Relaxed structures: Fm-3m ThN(111) on Pbcm PbO(100)

9 cells of ThN(111) on 4 of PbO(100), with [1-10] along [01-2]; the film is strained by +0.5% and −0.3% in the plane and −0.1% along its normal. The learned potential PET-MAD placed the film on the substrate, for up to three pairs of terminations. DFT then relaxed up to 6 Å on each side of the interface, with the rest of the substrate held and the rest of the film rigid, and the same atoms of each slab alone.

The interface (36 N, 64 O, 64 Pb and 36 Th atoms), relaxed in r2SCAN+rVV10:
200
Lattice="9.448 5.5022 0 -9.448 5.5022 0 0 0 48" pbc="T T F"
Pb -1.169 2.788 7.405
Pb 3.555 2.788 7.405
Pb -8.255 5.419 7.402
Pb -3.531 5.42 7.402
Pb 1.193 5.42 7.402
Pb 5.917 5.42 7.402
Pb -1.169 8.29 7.405
Pb 3.555 8.29 7.405
O -3.53 3.232 7.968
O 1.194 3.232 7.968
O -5.893 4.978 7.967
O -1.169 4.978 7.967
O 3.555 4.978 7.967
O 8.279 4.978 7.967
O -3.53 8.734 7.968
O 1.194 8.734 7.968
O -1.167 2.225 9.56
O 3.557 2.225 9.56
O -8.256 5.987 9.558
O -3.532 5.987 9.558
O 1.192 5.987 9.558
O 5.916 5.987 9.558
O -1.167 7.727 9.56
O 3.557 7.727 9.56
Pb -3.528 2.67 10.126
Pb 1.196 2.67 10.126
Pb -5.891 5.541 10.122
Pb -1.167 5.541 10.122
Pb 3.558 5.541 10.122
Pb 8.281 5.541 10.122
Pb -3.528 8.172 10.126
Pb 1.196 8.172 10.126
Pb -1.181 2.809 13.334
Pb 3.543 2.809 13.334
Pb -8.267 5.444 13.334
Pb -3.543 5.444 13.334
Pb 1.181 5.444 13.334
Pb 5.905 5.444 13.334
Pb -1.181 8.311 13.334
Pb 3.543 8.311 13.334
O -3.543 3.254 13.904
O 1.181 3.254 13.904
O -5.905 4.999 13.904
O -1.181 4.999 13.904
O 3.543 4.999 13.904
O 8.267 4.999 13.904
O -3.543 8.756 13.904
O 1.181 8.756 13.904
O -1.181 2.248 15.495
O 3.543 2.248 15.495
O -8.267 6.005 15.495
O -3.543 6.005 15.495
O 1.181 6.005 15.495
O 5.905 6.005 15.495
O -1.181 7.75 15.495
O 3.543 7.75 15.495
Pb -3.543 2.693 16.065
Pb 1.181 2.693 16.065
Pb -5.905 5.56 16.065
Pb -1.181 5.56 16.065
Pb 3.543 5.56 16.065
Pb 8.267 5.56 16.065
Pb -3.543 8.195 16.065
Pb 1.181 8.195 16.065
Pb -1.181 2.809 19.249
Pb 3.543 2.809 19.249
Pb -8.267 5.444 19.249
Pb -3.543 5.444 19.249
Pb 1.181 5.444 19.249
Pb 5.905 5.444 19.249
Pb -1.181 8.311 19.249
Pb 3.543 8.311 19.249
O -3.543 3.254 19.819
O 1.181 3.254 19.819
O -5.905 4.999 19.819
O -1.181 4.999 19.819
O 3.543 4.999 19.819
O 8.267 4.999 19.819
O -3.543 8.756 19.819
O 1.181 8.756 19.819
O -1.181 2.248 21.41
O 3.543 2.248 21.41
O -8.267 6.005 21.41
O -3.543 6.005 21.41
O 1.181 6.005 21.41
O 5.905 6.005 21.41
O -1.181 7.75 21.41
O 3.543 7.75 21.41
Pb -3.543 2.693 21.98
Pb 1.181 2.693 21.98
Pb -5.905 5.56 21.98
Pb -1.181 5.56 21.98
Pb 3.543 5.56 21.98
Pb 8.267 5.56 21.98
Pb -3.543 8.195 21.98
Pb 1.181 8.195 21.98
Pb -1.247 2.953 25.024
Pb 1.29 5.329 25.043
Pb 5.918 5.24 25.128
Pb 3.603 8.609 25.067
Pb -8.424 5.564 25.186
Pb -0.941 8.242 25.196
Pb 3.48 2.62 25.584
O -3.521 3.424 25.701
O 3.57 4.86 25.735
O 8.267 4.918 25.723
Pb -3.384 5.675 25.656
O 1.163 3.21 25.793
O 1.257 8.889 25.754
O -1.104 5.041 25.863
O -5.856 5.236 25.908
O -3.535 8.598 25.898
O -1.293 2.103 27.032
O 1.335 6.149 27.058
O 3.643 7.776 27.108
O 5.895 5.962 27.221
O -8.352 6.121 27.328
O -1.058 7.711 27.327
Pb -3.556 2.693 27.795
Pb 3.586 5.553 27.828
Pb 8.135 5.539 27.922
Pb 1.508 8.224 27.917
Pb 0.699 2.749 27.991
Pb -3.165 8.314 28.047
O 3.44 2.323 28.07
Pb -6.26 5.514 28.061
Pb -0.663 5.617 28.055
O -3.335 6.007 28.146
Th 3.352 2.477 30.409
Th -3.127 5.973 30.514
Th 0.153 4.151 30.85
Th 0.177 0.636 30.95
Th -6.16 4.198 30.942
Th 6.474 4.286 30.852
Th -2.969 2.363 31.005
Th 3.286 6.014 31.044
Th 0.047 7.902 30.961
N -1.976 4.287 32.234
N 1.106 6.043 32.237
N 1.201 9.71 32.239
N 1.247 2.379 32.294
N 4.409 4.131 32.276
N -5.082 6.038 32.275
N 7.463 6.003 32.314
N -2.026 7.857 32.305
N 4.299 7.891 32.311
Th 2.23 4.197 33.745
Th -7.214 6.045 33.737
Th -0.944 6.022 33.739
Th -4.075 7.845 33.663
Th -0.926 2.374 33.808
Th -4.054 4.19 33.765
Th 5.377 6.061 33.819
Th 2.205 7.874 33.825
Th -0.891 9.739 33.783
N 0.144 0.56 35.328
N 3.292 2.375 35.274
N -6.138 4.236 35.324
N 0.145 4.199 35.314
N 6.427 4.167 35.305
N -3.048 6.048 35.301
N 0.09 7.863 35.349
N -3.011 2.394 35.35
N 3.279 6.012 35.355
Th 1.177 2.369 36.772
Th -1.972 4.203 36.772
Th 4.326 4.203 36.772
Th -5.121 6.037 36.772
Th 1.177 6.037 36.772
Th 7.476 6.037 36.772
Th -1.972 7.871 36.772
Th 4.327 7.871 36.772
Th 1.177 9.705 36.772
N -0.92 2.371 38.018
N -4.069 4.205 38.018
N 2.229 4.205 38.018
N -7.219 6.039 38.018
N -0.92 6.039 38.018
N 5.379 6.039 38.018
N -4.069 7.873 38.018
N 2.229 7.873 38.018
N -0.92 9.707 38.018
Th 0.134 0.54 39.886
Th -3.015 2.374 39.886
Th 3.283 2.374 39.886
Th -6.165 4.208 39.886
Th 0.134 4.208 39.886
Th 6.433 4.208 39.886
Th -3.015 6.042 39.886
Th 3.283 6.042 39.886
Th 0.134 7.876 39.886
N 1.174 2.373 40.65
N -1.975 4.207 40.65
N 4.323 4.207 40.65
N -5.124 6.041 40.65
N 1.174 6.041 40.65
N 7.473 6.041 40.65
N -1.975 7.875 40.65
N 4.323 7.875 40.65
N 1.174 9.709 40.65

The strained slab of Fm-3m ThN(111) alone (36 N and 36 Th atoms), relaxed in r2SCAN+rVV10:
72
Lattice="9.448 5.5022 0 -9.448 5.5022 0 0 0 23.04" pbc="T T F"
Th 0.158 0.511 6.628
Th -2.99 2.343 6.629
Th 3.309 2.344 6.629
Th -6.138 4.177 6.629
Th 0.159 4.176 6.629
Th 6.457 4.179 6.628
Th -2.99 6.01 6.628
Th 3.31 6.011 6.628
Th 0.16 7.845 6.633
N 1.205 2.344 7.993
N -1.945 4.177 7.993
N 4.354 4.177 7.994
N -5.095 6.011 7.993
N 1.203 6.014 7.992
N 7.503 6.012 7.993
N -1.942 7.846 7.992
N 4.354 7.846 7.993
N 1.204 9.677 7.992
Th -0.902 2.344 9.488
Th -4.051 4.178 9.488
Th 2.247 4.179 9.487
Th -7.201 6.011 9.487
Th -0.903 6.011 9.489
Th 5.397 6.012 9.488
Th -4.05 7.846 9.487
Th 2.249 7.846 9.489
Th -0.902 9.681 9.489
N 0.153 0.51 11.035
N -2.996 2.343 11.035
N 3.303 2.344 11.033
N -6.145 4.178 11.035
N 0.153 4.177 11.035
N 6.452 4.178 11.034
N -2.996 6.011 11.035
N 3.303 6.011 11.035
N 0.153 7.846 11.035
Th 1.198 2.343 12.487
Th -1.951 4.177 12.487
Th 4.348 4.177 12.487
Th -5.1 6.011 12.487
Th 1.198 6.011 12.487
Th 7.497 6.011 12.487
Th -1.951 7.845 12.487
Th 4.348 7.845 12.487
Th 1.198 9.68 12.487
N -0.899 2.345 13.733
N -4.048 4.179 13.733
N 2.251 4.179 13.733
N -7.197 6.013 13.733
N -0.899 6.013 13.733
N 5.4 6.013 13.733
N -4.048 7.847 13.733
N 2.251 7.847 13.733
N -0.899 9.681 13.733
Th 0.155 0.514 15.601
Th -2.994 2.348 15.601
Th 3.304 2.348 15.601
Th -6.144 4.182 15.601
Th 0.155 4.182 15.601
Th 6.454 4.182 15.601
Th -2.994 6.016 15.601
Th 3.304 6.016 15.601
Th 0.155 7.851 15.601
N 1.195 2.347 16.364
N -1.954 4.181 16.364
N 4.345 4.181 16.364
N -5.103 6.015 16.364
N 1.195 6.015 16.364
N 7.494 6.015 16.364
N -1.954 7.849 16.364
N 4.345 7.849 16.364
N 1.195 9.683 16.364

The interface (36 N, 64 O, 64 Pb and 36 Th atoms), relaxed in r2SCAN+rVV10:
200
Lattice="9.448 5.5022 0 -9.448 5.5022 0 0 0 48" pbc="T T F"
Pb -1.169 2.788 7.307
Pb 3.555 2.788 7.307
Pb -8.255 5.419 7.304
Pb -3.531 5.42 7.304
Pb 1.193 5.42 7.304
Pb 5.917 5.42 7.304
Pb -1.169 8.29 7.307
Pb 3.555 8.29 7.307
O -3.53 3.232 7.87
O 1.194 3.232 7.87
O -5.893 4.978 7.869
O -1.169 4.978 7.869
O 3.555 4.978 7.869
O 8.279 4.978 7.869
O -3.53 8.734 7.87
O 1.194 8.734 7.87
O -1.167 2.225 9.462
O 3.557 2.225 9.462
O -8.256 5.987 9.46
O -3.532 5.987 9.46
O 1.192 5.987 9.46
O 5.916 5.987 9.46
O -1.167 7.727 9.462
O 3.557 7.727 9.462
Pb -3.528 2.67 10.028
Pb 1.196 2.67 10.028
Pb -5.891 5.541 10.024
Pb -1.167 5.541 10.024
Pb 3.558 5.541 10.024
Pb 8.281 5.541 10.024
Pb -3.528 8.172 10.028
Pb 1.196 8.172 10.028
Pb -1.181 2.809 13.236
Pb 3.543 2.809 13.236
Pb -8.267 5.444 13.236
Pb -3.543 5.444 13.236
Pb 1.181 5.444 13.236
Pb 5.905 5.444 13.236
Pb -1.181 8.311 13.236
Pb 3.543 8.311 13.236
O -3.543 3.254 13.806
O 1.181 3.254 13.806
O -5.905 4.999 13.806
O -1.181 4.999 13.806
O 3.543 4.999 13.806
O 8.267 4.999 13.806
O -3.543 8.756 13.806
O 1.181 8.756 13.806
O -1.181 2.248 15.397
O 3.543 2.248 15.397
O -8.267 6.005 15.397
O -3.543 6.005 15.397
O 1.181 6.005 15.397
O 5.905 6.005 15.397
O -1.181 7.75 15.397
O 3.543 7.75 15.397
Pb -3.543 2.693 15.967
Pb 1.181 2.693 15.967
Pb -5.905 5.56 15.967
Pb -1.181 5.56 15.967
Pb 3.543 5.56 15.967
Pb 8.267 5.56 15.967
Pb -3.543 8.195 15.967
Pb 1.181 8.195 15.967
Pb -1.181 2.809 19.151
Pb 3.543 2.809 19.151
Pb -8.267 5.444 19.151
Pb -3.543 5.444 19.151
Pb 1.181 5.444 19.151
Pb 5.905 5.444 19.151
Pb -1.181 8.311 19.151
Pb 3.543 8.311 19.151
O -3.543 3.254 19.721
O 1.181 3.254 19.721
O -5.905 4.999 19.721
O -1.181 4.999 19.721
O 3.543 4.999 19.721
O 8.267 4.999 19.721
O -3.543 8.756 19.721
O 1.181 8.756 19.721
O -1.181 2.248 21.312
O 3.543 2.248 21.312
O -8.267 6.005 21.312
O -3.543 6.005 21.312
O 1.181 6.005 21.312
O 5.905 6.005 21.312
O -1.181 7.75 21.312
O 3.543 7.75 21.312
Pb -3.543 2.693 21.882
Pb 1.181 2.693 21.882
Pb -5.905 5.56 21.882
Pb -1.181 5.56 21.882
Pb 3.543 5.56 21.882
Pb 8.267 5.56 21.882
Pb -3.543 8.195 21.882
Pb 1.181 8.195 21.882
Pb -1.156 2.88 25.107
Pb 3.529 2.9 25.071
Pb -8.273 5.493 25.102
Pb -3.54 5.496 25.057
Pb 5.918 5.515 25.073
Pb -1.182 8.368 25.119
Pb 3.533 8.361 25.087
Pb 1.17 5.531 25.154
O -3.525 3.309 25.59
O 3.552 5.084 25.627
O 1.196 3.345 25.725
O -5.899 5.04 25.669
O -1.187 5.063 25.688
O 8.28 5.054 25.674
O -3.549 8.845 25.663
O 1.18 8.809 25.657
O 3.535 2.331 27.213
O -3.532 6.084 27.197
O 5.913 6.098 27.227
O 3.543 7.769 27.248
O -1.165 2.321 27.264
O -8.258 6.047 27.256
O 1.191 6.058 27.333
O -1.171 7.822 27.284
Pb 1.188 2.722 27.848
Pb -3.554 2.795 27.768
Pb -1.217 5.636 27.845
Pb 3.579 5.586 27.806
Pb 8.242 5.633 27.823
Pb -5.879 5.653 27.797
Pb -3.57 8.255 27.805
Pb 1.205 8.269 27.83
N 3.248 2.551 30.849
N 0.103 0.725 30.872
N -3.057 2.538 30.902
N -6.218 4.363 30.94
N 0.093 4.405 30.928
N 6.381 4.41 30.922
N -3.083 6.228 30.855
N 3.213 6.26 30.896
N 0.052 8.038 30.905
Th 1.137 2.559 31.579
Th -2.03 4.398 31.562
Th 4.258 4.401 31.551
Th -5.185 6.219 31.595
Th 7.446 6.223 31.623
Th -2.053 8.057 31.609
Th 1.11 9.88 31.583
Th 1.116 6.233 31.653
Th 4.284 8.054 31.652
N -0.947 2.55 33.5
N -4.097 4.395 33.499
N 2.201 4.39 33.496
N -7.25 6.233 33.489
N -0.96 6.231 33.498
N 5.349 6.231 33.506
N -4.105 8.053 33.486
N 2.196 8.054 33.507
N -0.951 9.898 33.496
Th 0.086 0.724 34.786
Th -3.062 2.559 34.789
Th 3.232 2.559 34.78
Th -6.218 4.394 34.784
Th 0.081 4.388 34.781
Th 6.378 4.392 34.78
Th -3.068 6.224 34.786
Th 3.234 6.222 34.796
Th 0.08 8.062 34.793
N 1.133 2.558 36.268
N -2.017 4.392 36.268
N 4.282 4.392 36.268
N -5.166 6.226 36.268
N 1.133 6.226 36.268
N 7.431 6.226 36.268
N -2.017 8.061 36.268
N 4.282 8.061 36.268
N 1.133 9.895 36.268
Th -0.975 2.557 37.756
Th -4.124 4.391 37.756
Th 2.175 4.391 37.756
Th -7.273 6.225 37.756
Th -0.975 6.225 37.756
Th 5.324 6.225 37.756
Th -4.124 8.059 37.756
Th 2.175 8.059 37.756
Th -0.975 9.893 37.756
N 0.08 0.726 39.236
N -3.069 2.56 39.236
N 3.23 2.56 39.236
N -6.218 4.394 39.236
N 0.08 4.394 39.236
N 6.379 4.394 39.236
N -3.069 6.228 39.236
N 3.23 6.228 39.236
N 0.08 8.062 39.236
Th 1.132 2.565 40.599
Th -2.017 4.399 40.599
Th 4.281 4.399 40.599
Th -5.166 6.233 40.599
Th 1.132 6.233 40.599
Th 7.431 6.233 40.599
Th -2.017 8.067 40.599
Th 4.281 8.067 40.599
Th 1.132 9.902 40.599

The strained slab of Fm-3m ThN(111) alone (36 N and 36 Th atoms), relaxed in r2SCAN+rVV10:
72
Lattice="9.448 5.5022 0 -9.448 5.5022 0 0 0 23.04" pbc="T T F"
N 0.086 0.745 6.649
N -3.063 2.579 6.649
N 3.235 2.579 6.649
N -6.213 4.413 6.649
N 0.086 4.413 6.649
N 6.385 4.413 6.649
N -3.063 6.247 6.649
N 3.236 6.247 6.649
N 0.086 8.081 6.649
Th 1.125 2.579 7.359
Th -2.024 4.413 7.359
Th 4.274 4.413 7.359
Th -5.174 6.247 7.359
Th 1.125 6.247 7.359
Th 7.423 6.247 7.359
Th -2.025 8.081 7.359
Th 4.274 8.081 7.359
Th 1.125 9.915 7.359
N -0.946 2.579 9.257
N -4.095 4.413 9.257
N 2.204 4.413 9.257
N -7.244 6.247 9.257
N -0.946 6.247 9.257
N 5.353 6.247 9.257
N -4.095 8.081 9.257
N 2.204 8.081 9.257
N -0.946 9.915 9.257
Th 0.087 0.745 10.55
Th -3.062 2.579 10.55
Th 3.236 2.579 10.55
Th -6.212 4.413 10.55
Th 0.087 4.413 10.55
Th 6.386 4.413 10.55
Th -3.062 6.247 10.55
Th 3.236 6.247 10.55
Th 0.087 8.081 10.55
N 1.137 2.579 12.029
N -2.012 4.413 12.029
N 4.287 4.413 12.029
N -5.161 6.248 12.029
N 1.137 6.248 12.029
N 7.436 6.248 12.029
N -2.012 8.082 12.029
N 4.287 8.082 12.029
N 1.137 9.916 12.029
Th -0.97 2.578 13.517
Th -4.12 4.412 13.517
Th 2.179 4.412 13.517
Th -7.269 6.246 13.517
Th -0.97 6.246 13.517
Th 5.328 6.246 13.517
Th -4.119 8.08 13.517
Th 2.179 8.08 13.517
Th -0.97 9.914 13.517
N 0.085 0.747 14.997
N -3.064 2.581 14.997
N 3.234 2.581 14.997
N -6.214 4.415 14.997
N 0.085 4.415 14.997
N 6.383 4.415 14.997
N -3.064 6.25 14.997
N 3.234 6.249 14.997
N 0.085 8.084 14.997
Th 1.137 2.586 16.359
Th -2.013 4.42 16.359
Th 4.286 4.42 16.359
Th -5.162 6.254 16.359
Th 1.137 6.254 16.359
Th 7.435 6.254 16.359
Th -2.013 8.088 16.359
Th 4.286 8.088 16.359
Th 1.137 9.923 16.359
